Relaxed structures from a DFT study of randomly placed Ru atoms on Si sites in RuSi (Pm-3m); 2.8 per 100 lattice sites, or 6% of the Si sites

They can include metastable forms, forms that only their symmetry keeps from distorting, and reference structures, such as a clean host or a free molecule. Many lattices were held, and may come from another functional. Learned potentials proposed many of the starting structures, and made any amorphous part.

A periodic cell (112 Ru and 100 Si atoms), relaxed in PBEsol with the lattice free:
212
Lattice="-0.0089 -11.6985 5.8325 2.9225 -5.8384 -11.6479 14.6197 2.9316 2.9077" pbc="T T T"
Si 10.23 -4.385 -10.173
Si 4.402 -7.31 -10.105
Ru 2.908 -8.776 -8.758
Ru 5.871 -8.832 -8.758
Ru 8.75 -5.862 -8.8
Ru 11.746 -5.863 -8.768
Ru 2.902 -5.823 -8.764
Ru 5.878 -5.813 -8.75
Si 4.269 -10.269 -7.383
Si 4.385 -13.175 -7.275
Si 13.188 -7.304 -7.273
Si 10.256 -7.209 -7.32
Si 4.377 -4.379 -7.326
Ru 10.214 -4.387 -7.311
Si 13.11 -4.366 -7.279
Si 16.082 -4.373 -7.285
Si 7.411 -4.332 -7.305
Si 7.332 -10.197 -7.137
Ru 4.503 -7.293 -7.113
Si 7.066 -7.386 -7.046
Ru 2.896 -5.795 -5.859
Ru 2.939 -2.851 -5.85
Ru 5.832 -14.684 -5.827
Ru 2.914 -14.639 -5.817
Ru 5.824 -11.83 -5.811
Ru 2.894 -11.731 -5.819
Ru 8.85 -11.716 -5.819
Ru 11.736 -11.685 -5.827
Ru 5.499 -9.121 -5.791
Ru 2.755 -8.805 -5.824
Ru 9.077 -8.759 -5.833
Ru 11.829 -8.761 -5.842
Ru 14.686 -8.766 -5.824
Ru 11.741 -5.853 -5.798
Ru 8.78 -5.821 -5.778
Ru 14.627 -5.835 -5.83
Ru 5.873 -5.513 -5.809
Ru 8.752 -2.858 -5.802
Ru 11.715 -2.879 -5.805
Ru 14.613 -2.907 -5.825
Ru 5.848 -2.767 -5.832
Ru 7.179 -7.525 -4.615
Ru 7.333 -10.07 -4.492
Si 4.518 -7.258 -4.548
Si 4.389 -16.098 -4.355
Si 7.288 -16.07 -4.373
Si 4.377 -13.197 -4.368
Si 7.289 -13.072 -4.356
Si 10.251 -13.128 -4.361
Si 13.187 -13.12 -4.361
Si 13.165 -10.213 -4.372
Si 16.086 -10.236 -4.363
Si 13.171 -7.316 -4.36
Si 16.053 -7.3 -4.363
Ru 1.463 -4.374 -4.36
Si 10.227 -4.362 -4.42
Si 13.157 -4.384 -4.372
Si 16.124 -4.376 -4.384
Si 10.239 -1.436 -4.375
Si 13.152 -1.44 -4.367
Si 4.278 -10.346 -4.264
Si 10.26 -10.236 -4.35
Si 10.238 -7.268 -4.338
Si 7.335 -4.37 -4.299
Si 4.315 -4.318 -4.347
Si 16.06 -1.437 -4.33
Ru 2.914 -14.615 -2.904
Ru 5.844 -14.605 -2.913
Ru 8.743 -14.555 -2.947
Ru 11.733 -14.571 -2.942
Ru 14.626 -14.61 -2.902
Ru 2.883 -11.728 -2.894
Ru 5.818 -11.696 -2.887
Ru 8.791 -11.679 -2.883
Ru 11.708 -11.675 -2.907
Ru 14.622 -11.687 -2.906
Ru 2.841 -8.802 -2.889
Ru 5.702 -8.793 -2.873
Ru 8.856 -8.75 -2.884
Ru 11.727 -8.759 -2.901
Ru 14.622 -8.77 -2.907
Ru 2.941 -5.903 -2.887
Ru 5.814 -5.82 -2.913
Ru 8.754 -5.838 -2.904
Ru 11.66 -5.834 -2.907
Ru 14.54 -5.844 -2.909
Ru 2.945 -2.883 -2.875
Ru 5.845 -2.898 -2.903
Ru 8.765 -2.9 -2.917
Ru 11.684 -2.908 -2.914
Ru 14.576 -2.943 -2.934
Si 10.226 -13.189 -1.453
Si 4.399 -13.129 -1.454
Si 1.438 -10.223 -1.456
Si 7.291 -10.179 -1.526
Si 13.159 -10.22 -1.456
Si 16.072 -10.237 -1.455
Si 7.278 -7.316 -1.55
Si 13.139 -7.291 -1.461
Si 1.467 -4.395 -1.525
Si 4.393 -4.389 -1.452
Si 7.299 -4.375 -1.466
Si 10.202 -4.385 -1.482
Si 13.13 -4.386 -1.462
Si 16.069 -4.344 -1.457
Si 10.249 -1.46 -1.455
Si 13.207 -1.456 -1.459
Si 7.314 -1.404 -1.461
Si 16.079 -13.151 -1.437
Si 7.295 -13.11 -1.446
Si 13.161 -13.145 -1.448
Si 4.334 -10.228 -1.422
Si 10.235 -10.224 -1.442
Si 1.446 -7.321 -1.446
Si 4.37 -7.306 -1.446
Si 10.225 -7.278 -1.436
Si 16.039 -7.295 -1.444
Si 1.462 -1.458 -1.423
Si 4.393 -1.455 -1.437
Ru 2.895 -11.672 0.006
Ru 8.771 -11.663 0.007
Ru 11.696 -11.673 -0.001
Ru 14.61 -11.68 0.002
Ru 5.838 -11.601 0.003
Ru 2.897 -8.769 0.017
Ru 11.69 -8.757 0.004
Ru 14.602 -8.761 0.001
Ru 5.833 -8.72 0.004
Ru 8.763 -8.744 0
Ru 2.919 -5.857 0.003
Ru 5.839 -5.826 0.003
Ru 8.751 -5.831 0
Ru 11.668 -5.84 0.004
Ru 14.567 -5.843 0.011
Ru 2.929 -2.943 -0.001
Ru 5.852 -2.925 0.003
Ru 8.774 -2.92 -0.012
Ru 11.695 -2.925 -0.004
Ru 14.587 -2.945 0.023
Ru 0.007 -0.011 -0.002
Ru 2.928 -0.037 0.005
Ru 5.823 -0.032 0.013
Ru 8.806 -0.028 0.029
Ru 11.699 0.006 -0.004
Ru 14.579 0.055 0.033
Si 4.383 -13.122 1.44
Si 10.227 -10.217 1.447
Si 7.296 -7.284 1.439
Si 10.225 -7.292 1.439
Si 1.472 -4.394 1.439
Si 10.218 -4.381 1.442
Si 10.267 -1.485 1.446
Si 1.447 -13.201 1.474
Si 7.284 -13.126 1.455
Si 1.451 -10.248 1.472
Si 4.37 -10.214 1.454
Si 7.307 -10.21 1.487
Si 13.13 -10.21 1.451
Si 16.052 -10.221 1.464
Si 1.47 -7.31 1.475
Si 4.372 -7.294 1.451
Si 13.145 -7.301 1.464
Si 4.411 -4.399 1.478
Si 7.295 -4.369 1.474
Si 13.142 -4.39 1.467
Si 4.368 -1.514 1.485
Si 7.305 -1.493 1.46
Si 13.158 -1.45 1.464
Si 10.266 1.464 1.45
Si 13.156 1.478 1.469
Ru 2.915 -11.699 2.919
Ru 5.818 -11.701 2.888
Ru 8.787 -11.705 2.895
Ru 11.681 -11.676 2.916
Ru 14.571 -11.653 2.894
Ru 2.92 -8.787 2.916
Ru 11.681 -8.754 2.917
Ru 14.596 -8.761 2.915
Ru 5.817 -8.741 2.888
Ru 8.787 -8.735 2.882
Ru 0.01 -5.874 2.904
Ru 2.932 -5.872 2.921
Ru 5.854 -5.848 2.932
Ru 8.78 -5.838 2.909
Ru 11.692 -5.838 2.916
Ru 14.608 -5.85 2.923
Ru 5.849 -2.93 2.932
Ru 8.795 -2.921 2.897
Ru 11.708 -2.923 2.909
Ru 14.623 -2.931 2.911
Ru 11.708 0.002 2.913
Ru 14.627 -0.005 2.913
Si 7.369 -4.398 4.334
Si 1.47 -10.255 4.379
Si 4.422 -10.243 4.376
Ru 7.301 -10.222 4.41
Si 10.168 -10.231 4.372
Si 13.131 -10.212 4.372
Si 7.314 -7.37 4.367
Si 4.371 -7.324 4.38
Si 10.238 -7.298 4.372
Si 13.156 -7.305 4.373
Si 10.258 -4.379 4.373
Si 13.168 -4.391 4.361
Si 13.174 -1.457 4.368
Ru 11.697 -8.767 5.829
Ru 14.615 -8.762 5.826
Ru 14.627 -5.851 5.831
Ru 11.718 -5.848 5.829
Ru 5.805 -8.746 5.863
Ru 8.803 -8.742 5.859
Si 13.167 -7.322 7.286

A periodic cell (112 Ru and 100 Si atoms), relaxed in PBEsol with the lattice free:
212
Lattice="-2.9122 5.8854 -11.6335 2.9103 -11.7936 -5.8273 -14.528 -2.9393 -0.0064" pbc="T T T"
Ru -0.011 -5.884 -17.444
Si -13.164 -7.365 -15.983
Si -10.179 -7.367 -15.991
Si -4.371 -7.435 -15.984
Si -7.234 -4.414 -16.015
Si -7.233 -7.364 -15.902
Si -4.2 -4.4 -15.933
Ru -1.698 -4.461 -15.777
Ru -8.722 -8.84 -14.559
Ru -14.511 -5.803 -14.552
Ru -5.768 -5.777 -14.593
Ru -14.522 -2.904 -14.551
Ru -8.715 -2.949 -14.565
Ru -5.806 -2.874 -14.579
Ru -2.929 -2.595 -14.56
Ru -11.618 -8.829 -14.544
Ru 0.022 -5.953 -14.52
Ru -11.619 -5.896 -14.544
Ru -8.707 -5.886 -14.545
Ru -11.619 -2.953 -14.55
Ru -2.938 -6.263 -14.426
Si -1.532 -4.351 -13.292
Si -7.281 -4.4 -13.152
Si -4.297 -4.258 -13.199
Si -10.174 -10.35 -13.085
Si -13.091 -10.303 -13.073
Si -13.067 -7.356 -13.106
Si -10.092 -7.377 -13.085
Si -13.068 -4.403 -13.095
Si -10.165 -4.424 -13.099
Si -13.082 -1.468 -13.087
Si -10.174 -1.483 -13.105
Si -7.263 -1.451 -13.108
Si -15.984 -1.418 -13.093
Si -4.387 -1.357 -13.075
Si -1.443 -1.362 -13.078
Si -7.279 1.483 -13.098
Si -4.364 1.52 -13.093
Si -1.575 -7.472 -12.895
Ru -7.03 -7.375 -12.949
Si -4.528 -7.41 -12.895
Ru -5.771 -9.25 -11.653
Ru -14.517 -5.85 -11.665
Ru 0.029 -5.815 -11.652
Ru -5.778 -5.518 -11.662
Ru -2.885 -5.502 -11.651
Ru -8.731 -2.932 -11.662
Ru -5.821 -2.764 -11.659
Ru -2.887 -2.749 -11.675
Ru -8.725 -0.003 -11.668
Ru -5.816 0.094 -11.664
Ru -2.907 -9.257 -11.616
Ru -8.723 -8.885 -11.623
Ru 0.033 -8.935 -11.641
Ru -11.611 -8.834 -11.636
Ru -11.608 -5.901 -11.643
Ru -8.72 -5.852 -11.639
Ru -11.629 -2.954 -11.647
Ru -14.522 -2.908 -11.639
Ru -14.53 0.018 -11.635
Ru -11.632 -0.01 -11.645
Ru -2.9 0.116 -11.63
Ru -11.63 2.938 -11.636
Ru -8.725 2.93 -11.646
Ru -14.537 2.954 -11.627
Ru -5.822 2.975 -11.643
Ru -2.914 3 -11.622
Ru -4.212 -7.367 -10.508
Si -7.005 -7.382 -10.444
Ru -1.687 -7.376 -10.415
Si -13.169 -10.291 -10.21
Si -10.186 -10.312 -10.169
Si -13.069 -7.36 -10.21
Si -10.139 -7.38 -10.185
Si -10.17 -4.458 -10.213
Si -13.076 -4.435 -10.212
Si -7.288 -4.391 -10.182
Si -1.411 -4.372 -10.175
Si -10.185 -1.491 -10.226
Si -1.452 -1.455 -10.204
Si -4.329 -1.443 -10.223
Si -15.998 1.506 -10.172
Si -13.077 1.499 -10.178
Si -10.177 1.493 -10.216
Si -7.254 1.45 -10.201
Si -4.359 1.513 -10.174
Si -1.468 1.509 -10.161
Si -7.286 -10.365 -10.128
Si -4.369 -10.435 -10.098
Si -4.332 -4.346 -10.144
Si -13.081 -1.466 -10.12
Si -7.273 -1.485 -10.15
Si -4.362 4.422 -10.149
Ru -5.824 -5.909 -8.77
Ru -14.545 -2.978 -8.759
Ru -11.593 -2.987 -8.762
Ru -8.75 -3.004 -8.774
Ru -5.791 -3.007 -8.756
Ru -5.754 -0.087 -8.79
Ru -11.599 0.039 -8.761
Ru -8.768 -0.035 -8.798
Ru -8.708 2.845 -8.772
Ru -11.638 -11.766 -8.735
Ru -8.728 -11.815 -8.718
Ru -5.824 -11.843 -8.692
Ru -8.733 -8.87 -8.727
Ru -5.832 -8.895 -8.749
Ru -2.926 -8.94 -8.72
Ru -0.017 -8.856 -8.744
Ru -11.641 -8.832 -8.734
Ru -14.527 -5.881 -8.743
Ru -11.63 -5.902 -8.736
Ru -8.72 -5.921 -8.742
Ru -0.016 -5.88 -8.748
Ru -2.918 -5.829 -8.725
Ru -2.895 -2.916 -8.731
Ru -14.546 0.047 -8.749
Ru -2.888 -0.002 -8.727
Ru -5.832 2.759 -8.7
Ru -2.91 2.94 -8.698
Si -4.358 -7.395 -7.373
Si -1.485 -7.366 -7.371
Si -10.192 -13.25 -7.272
Si -4.362 -10.35 -7.254
Si -10.175 -10.317 -7.282
Si -7.255 -10.333 -7.278
Si -1.467 -10.33 -7.261
Si -13.087 -7.36 -7.299
Si -10.162 -7.388 -7.296
Si -7.25 -7.39 -7.336
Si 1.442 -7.361 -7.303
Si -10.15 -4.49 -7.297
Si -13.069 -4.375 -7.28
Si -7.256 -4.432 -7.305
Si -4.371 -4.449 -7.287
Si -1.452 -4.412 -7.287
Ru -13.052 -1.475 -7.273
Si -10.19 -1.516 -7.275
Ru -7.299 -1.491 -7.272
Si -4.397 -1.533 -7.277
Si -1.463 -1.479 -7.268
Si -7.253 1.225 -7.308
Si -4.318 1.39 -7.308
Si -10.224 1.487 -7.306
Si -1.386 1.46 -7.271
Si 1.44 -10.291 -7.211
Ru -0.006 -11.833 -5.856
Ru -0.012 -8.757 -5.869
Ru -11.628 -11.762 -5.823
Ru -8.718 -11.799 -5.817
Ru -5.804 -11.806 -5.803
Ru -2.893 -11.81 -5.812
Ru -8.712 -8.866 -5.824
Ru -5.809 -8.867 -5.837
Ru -11.623 -8.828 -5.829
Ru -2.898 -8.846 -5.832
Ru -8.711 -5.962 -5.827
Ru -5.806 -5.959 -5.849
Ru -11.624 -5.908 -5.823
Ru -2.905 -5.895 -5.844
Ru -0.001 -5.855 -5.841
Ru -8.744 -3.083 -5.813
Ru -5.795 -3.073 -5.81
Ru -14.535 -2.975 -5.792
Ru -11.598 -3.002 -5.79
Ru -2.899 -2.968 -5.825
Ru 0.002 -2.937 -5.824
Ru -5.734 -0.184 -5.772
Ru -14.559 0.044 -5.793
Ru -11.623 0.023 -5.778
Ru -2.875 -0.036 -5.808
Ru -8.798 -0.191 -5.74
Si -10.15 -10.302 -4.379
Si -7.247 -10.323 -4.369
Si -10.164 -7.371 -4.381
Si -7.261 -7.391 -4.388
Si -4.358 -7.367 -4.406
Si -13.076 -7.34 -4.38
Si -1.484 -7.287 -4.415
Si 1.486 -7.34 -4.419
Si -7.266 -4.473 -4.376
Si -13.076 -4.417 -4.353
Si -4.358 -4.447 -4.375
Si -1.451 -4.391 -4.386
Si -7.264 -1.56 -4.415
Si -13.082 -1.471 -4.415
Si -1.457 -1.475 -4.355
Si -10.166 -4.469 -4.346
Si -10.192 -1.53 -4.32
Si -4.336 -1.516 -4.344
Si -4.321 1.428 -4.314
Si -1.456 1.464 -4.334
Ru -11.619 -5.876 -2.908
Ru -8.716 -5.91 -2.913
Ru -5.816 -5.908 -2.934
Ru -2.919 -5.844 -2.939
Ru -0.006 -5.717 -2.914
Ru -11.628 -2.95 -2.897
Ru -8.716 -2.975 -2.901
Ru -5.816 -2.979 -2.912
Ru -14.537 -2.898 -2.904
Ru -2.902 -2.931 -2.917
Ru 0.002 -2.861 -2.907
Ru -5.823 -0.065 -2.886
Ru -2.916 -0.005 -2.893
Si -7.266 -4.434 -1.461
Si -13.084 -4.384 -1.437
Si -10.173 -4.405 -1.445
Si -10.181 -1.483 -1.431
Si -7.256 -1.483 -1.425
Si -4.377 -1.491 -1.449
Si -1.448 -1.447 -1.446

A periodic cell (112 Ru and 100 Si atoms), relaxed in PBEsol with the lattice free:
212
Lattice="-0.0028 -5.8251 11.638 -8.8397 8.7134 5.8089 -11.7909 -8.7218 -2.8988" pbc="T T T"
Si -13.303 -7.261 -1.444
Si -10.411 -7.282 -1.431
Ru -11.819 -8.715 0.009
Ru -14.733 -5.818 0.023
Ru -11.825 -5.824 0.019
Ru -8.87 -5.83 0.004
Ru -8.859 -2.897 -0.001
Ru -5.842 -2.896 0.001
Ru -0.022 -0.018 0.013
Si -7.361 -4.362 1.345
Si -10.3 -7.256 1.445
Si -7.361 -1.47 1.413
Si -4.432 1.439 1.438
Si -13.286 -7.271 1.498
Si -16.19 -4.36 1.476
Si -13.277 -4.372 1.483
Si -10.322 -4.383 1.469
Si -4.416 -4.366 1.466
Si -13.265 -1.462 1.464
Si -10.304 -1.48 1.457
Si -4.417 -1.464 1.453
Si -1.47 -1.452 1.487
Ru -11.794 -11.621 2.91
Ru -11.741 -8.701 2.88
Ru -8.818 -8.72 2.898
Ru -14.747 -5.822 2.928
Ru -11.78 -5.825 2.919
Ru -8.81 -5.823 2.898
Ru -5.892 -5.82 2.905
Ru -17.676 -2.911 2.93
Ru -14.741 -2.911 2.922
Ru -11.786 -2.923 2.917
Ru -8.829 -2.925 2.895
Ru -5.895 -2.914 2.902
Ru -2.95 -2.909 2.922
Ru -17.731 -0.03 2.925
Ru -14.671 -0.037 2.918
Ru -11.748 -0.028 2.904
Ru -8.819 -0.022 2.907
Ru -5.892 -0.013 2.9
Ru -2.955 -0.001 2.91
Ru -8.741 2.9 2.91
Ru -5.856 2.901 2.916
Si -16.188 1.74 4.115
Si -10.323 -10.217 4.3
Si -10.21 -7.247 4.327
Si -13.289 -4.4 4.348
Si -10.294 -4.375 4.337
Si -7.346 -4.39 4.337
Si -7.361 -1.472 4.342
Si -10.268 1.442 4.349
Si -7.349 1.451 4.347
Si -7.33 -7.304 4.448
Si -4.425 -4.365 4.376
Si -16.232 -4.343 4.362
Si -19.167 -1.456 4.383
Si -13.265 -1.47 4.365
Si -10.311 -1.483 4.422
Si -4.441 -1.459 4.359
Si -16.209 -1.423 4.374
Si -13.193 1.432 4.361
Si -4.438 1.459 4.353
Si -10.254 4.35 4.354
Si -7.342 4.364 4.366
Si -1.491 -1.435 4.451
Si -13.166 4.351 4.455
Ru -13.283 -9.988 4.553
Si -13.295 -7.495 4.596
Ru -11.778 -11.665 5.823
Ru -8.696 -8.821 5.808
Ru -11.419 -8.693 5.795
Ru -14.844 -5.786 5.803
Ru -11.729 -5.787 5.805
Ru -8.816 -5.816 5.805
Ru -5.866 -5.819 5.822
Ru -17.694 -2.905 5.827
Ru -14.757 -2.915 5.813
Ru -11.856 -2.943 5.782
Ru -8.8 -2.946 5.784
Ru -5.908 -2.922 5.815
Ru -2.973 -2.905 5.823
Ru -17.701 -0.006 5.809
Ru -14.73 -0.005 5.807
Ru -11.81 0.015 5.787
Ru -8.821 0.009 5.791
Ru -5.935 0.001 5.797
Ru -3.039 0.014 5.793
Ru -14.691 2.887 5.81
Ru -11.745 2.893 5.829
Ru -8.826 2.898 5.825
Ru -5.905 2.912 5.819
Ru -11.739 5.796 5.834
Ru -8.823 5.798 5.828
Si -13.305 -9.955 7.063
Ru -13.288 -7.439 7.088
Si -4.389 -7.239 7.235
Si -4.473 -1.511 7.23
Si -16.199 1.444 7.232
Si -4.524 1.478 7.245
Si -10.415 -10.246 7.267
Si -16.251 -7.225 7.331
Si -10.313 -7.163 7.283
Si -13.299 -4.462 7.254
Si -7.352 -4.478 7.299
Si -16.228 -4.359 7.28
Si -4.427 -4.369 7.299
Si -10.32 -4.313 7.268
Si -1.49 -4.283 7.28
Si -13.254 -1.458 7.252
Ru -10.328 -1.495 7.267
Si -7.442 -1.473 7.282
Si -19.14 -1.427 7.26
Si -16.198 -1.448 7.254
Si -10.318 1.389 7.275
Si -13.275 1.452 7.262
Si -7.399 1.454 7.28
Si -10.3 4.346 7.287
Si -7.375 4.372 7.28
Ru -7.357 -7.5 7.47
Ru -11.99 -11.639 8.716
Ru -9.216 -8.762 8.727
Ru -5.494 -8.756 8.726
Ru -17.711 -5.811 8.737
Ru -14.784 -5.816 8.736
Ru -11.821 -5.811 8.743
Ru -8.904 -5.802 8.744
Ru -2.903 -5.808 8.747
Ru -17.681 -2.911 8.715
Ru -14.756 -2.918 8.719
Ru -11.848 -2.946 8.735
Ru -5.938 -2.936 8.74
Ru -14.748 -0.007 8.714
Ru -11.845 0.014 8.731
Ru -6.087 -0.013 8.723
Ru -3.366 -0.008 8.726
Ru -11.793 2.9 8.735
Ru -8.859 2.915 8.737
Ru -5.949 2.918 8.723
Ru -8.847 5.82 8.731
Ru -9.222 -11.638 8.757
Ru -11.935 -8.757 8.787
Ru -14.859 -8.748 8.757
Ru -5.811 -5.808 8.754
Ru -8.815 -2.953 8.757
Ru -3.028 -2.929 8.752
Ru -8.91 0.025 8.759
Ru -7.358 -10.192 9.876
Si -7.361 -7.59 9.94
Si -13.32 -7.279 10.126
Si -10.32 -1.477 10.114
Si -13.327 -10.194 10.173
Si -16.222 -7.283 10.202
Si -10.396 -7.283 10.203
Si -4.338 -7.264 10.203
Si -19.154 -4.356 10.196
Si -13.292 -4.379 10.191
Si -10.322 -4.392 10.192
Si -7.362 -4.43 10.203
Si -4.44 -4.376 10.21
Si -1.508 -4.348 10.188
Si -16.178 -1.479 10.173
Si -13.238 -1.465 10.154
Si -7.401 -1.465 10.195
Si -4.531 -1.497 10.218
Si -13.268 1.447 10.189
Si -10.311 1.467 10.188
Si -7.382 1.463 10.199
Si -10.321 4.37 10.184
Si -7.386 4.374 10.187
Si -10.393 -10.194 10.293
Si -16.2 -4.359 10.258
Ru -17.68 -5.837 11.636
Ru -14.727 -5.833 11.637
Ru -11.794 -5.84 11.64
Ru -8.85 -5.837 11.64
Ru -5.882 -5.831 11.646
Ru -2.938 -5.848 11.65
Ru -17.727 -2.927 11.607
Ru -14.662 -2.895 11.614
Ru -11.745 -2.928 11.615
Ru -8.844 -2.918 11.637
Ru -14.61 -0.041 11.618
Ru -11.717 -0.007 11.619
Ru -8.831 0.003 11.646
Ru -11.772 2.909 11.643
Ru -8.847 2.919 11.647
Ru -14.726 -8.734 11.657
Ru -11.808 -8.742 11.676
Ru -5.955 -2.921 11.651
Ru -3.061 -2.934 11.651
Ru -5.942 -0.007 11.655
Si -13.241 -4.427 13.05
Si -13.077 -1.464 13.044
Si -16.209 -7.203 13.112
Si -19.153 -4.43 13.062
Si -10.273 -4.406 13.077
Si -7.371 -4.4 13.085
Si -10.241 -1.466 13.086
Si -7.354 -1.457 13.103
Si -4.444 -1.476 13.109
Si -10.282 1.459 13.092
Si -7.362 1.457 13.105
Ru -16.197 -4.15 13.273
Si -16.182 -1.479 13.284
Ru -14.331 -2.898 14.53
Ru -11.587 -2.938 14.534
Ru -11.591 -0.006 14.545
Ru -8.745 -0.007 14.56
Ru -5.851 -0.012 14.565
Ru -8.831 2.9 14.555
Si -10.274 1.439 16
Si -7.35 1.447 16.009
